Relaxed crystal structures

CaGeO3 (Imma), relaxed in HSE06:
{"group": "Imma", "cell": {"a": 5.267, "b": 7.399, "c": 5.303}, "sites": [["Ca", "4e", 0, 0.25, 0.5076], ["Ge", "4a", 0, 0, 0], ["O", "4e", 0, 0.25, 0.0722], ["O", "8g", 0.25, 0.9609, 0.25]]}

CaZn2O3 (R3m), relaxed in HSE06:
{"group": "R3m", "cell": {"a": 3.324, "c": 24.184}, "sites": [["Ca", "3a", 0, 0, 0.3859], ["Zn", "3a", 0, 0, 0.1583], ["Zn", "3a", 0, 0, 0.9328], ["O", "3a", 0, 0, 0.0112], ["O", "3a", 0, 0, 0.7918], ["O", "3a", 0, 0, 0.2371]]}

CaZn2O3 (Cmc21), relaxed in HSE06:
{"group": "Cmc2_1", "cell": {"a": 10.331, "b": 5.939, "c": 5.259}, "sites": [["Ca", "4a", 0, 0.3139, 0], ["Zn", "8b", 0.1719, 0.8324, 0.0125], ["O", "8b", 0.1846, 0.8551, 0.388], ["O", "4a", 0, 0.3082, 0.4419]]}

CaZn4O5 (I-4), relaxed in HSE06:
{"group": "I-4", "cell": {"a": 7.372, "c": 4.726}, "sites": [["Ca", "2a", 0, 0, 0], ["Zn", "8g", 0.1938, 0.403, -0.004], ["O", "2c", 0, 0.5, 0.25], ["O", "8g", 0.2156, 0.8873, 0.278]]}

CaZn4O5 (Cm), relaxed in r2SCAN:
{"group": "Cm", "cell": {"a": 10.985, "b": 3.326, "c": 8.102, "beta": 120.82}, "sites": [["Ca", "2a", 0, 0, 0], ["Zn", "2a", 0.1908, 0, 0.7905], ["Zn", "2a", 0.3855, 0, 0.5792], ["Zn", "2a", 0.6021, 0, 0.4195], ["Zn", "2a", 0.8084, 0, 0.2045], ["O", "2a", 0.2214, 0, 0.0542], ["O", "2a", 0.3767, 0, 0.8139], ["O", "2a", 0.5891, 0, 0.6548], ["O", "2a", 0.7898, 0, 0.4354], ["O", "2a", 0.0087, 0, 0.2814]]}

CaZn3O4 (Pm), relaxed in r2SCAN:
{"group": "Pm", "cell": {"a": 5.852, "b": 3.368, "c": 5.284, "beta": 90.81}, "sites": [["Ca", "1a", 0.005, 0, 0.975], ["Zn", "1b", 0.5018, 0.5, -0.0264], ["Zn", "1a", 0.3445, 0, 0.4796], ["Zn", "1b", 0.8241, 0.5, 0.482], ["O", "1a", 0.0028, 0, 0.4048], ["O", "1b", 0.4967, 0.5, 0.3537], ["O", "1a", 0.3633, 0, 0.8522], ["O", "1b", 0.8073, 0.5, 0.8485]]}

CaIn2O4 (C2/m), relaxed in r2SCAN:
{"group": "C2/m", "cell": {"a": 11.212, "b": 3.264, "c": 5.611, "beta": 103.36}, "sites": [["Ca", "2a", 0, 0, 0], ["In", "4i", 0.2317, 0, 0.7354], ["O", "4i", 0.156, 0, 0.3498], ["O", "4i", 0.6366, 0, 0.8908]]}

CaIn2O4 (R-3m), relaxed in r2SCAN:
{"group": "R-3m", "cell": {"a": 3.638, "c": 27.086}, "sites": [["Ca", "3a", 0, 0, 0], ["In", "6c", 0, 0, 0.2177], ["O", "6c", 0, 0, 0.2909], ["O", "6c", 0, 0, 0.134]]}

CaIn2O4 (Cm), relaxed in HSE06:
{"group": "Cm", "cell": {"a": 10.688, "b": 3.273, "c": 5.809, "beta": 108.08}, "sites": [["Ca", "2a", 0.775, 0, 0.279], ["In", "2a", -0.0101, 0, 0.0084], ["In", "2a", 0.2107, 0, 0.7266], ["O", "2a", 0.1378, 0, 0.3403], ["O", "2a", 0.6097, 0, 0.8767], ["O", "2a", 0.8336, 0, 0.6834], ["O", "2a", 0.3714, 0, 0.0936]]}

CaZn2O3 (Pmn21), relaxed in HSE06:
{"group": "Pmn2_1", "cell": {"a": 3.287, "b": 9.042, "c": 5.188}, "sites": [["Ca", "2a", 0, 0.5985, 0.41], ["Zn", "2a", 0, 0.0479, -0.0725], ["Zn", "2a", 0, 0.2617, 0.4379], ["O", "2a", 0, 0.0596, 0.3119], ["O", "2a", 0, 0.2506, 0.8137], ["O", "2a", 0, 0.6032, 0.8674]]}
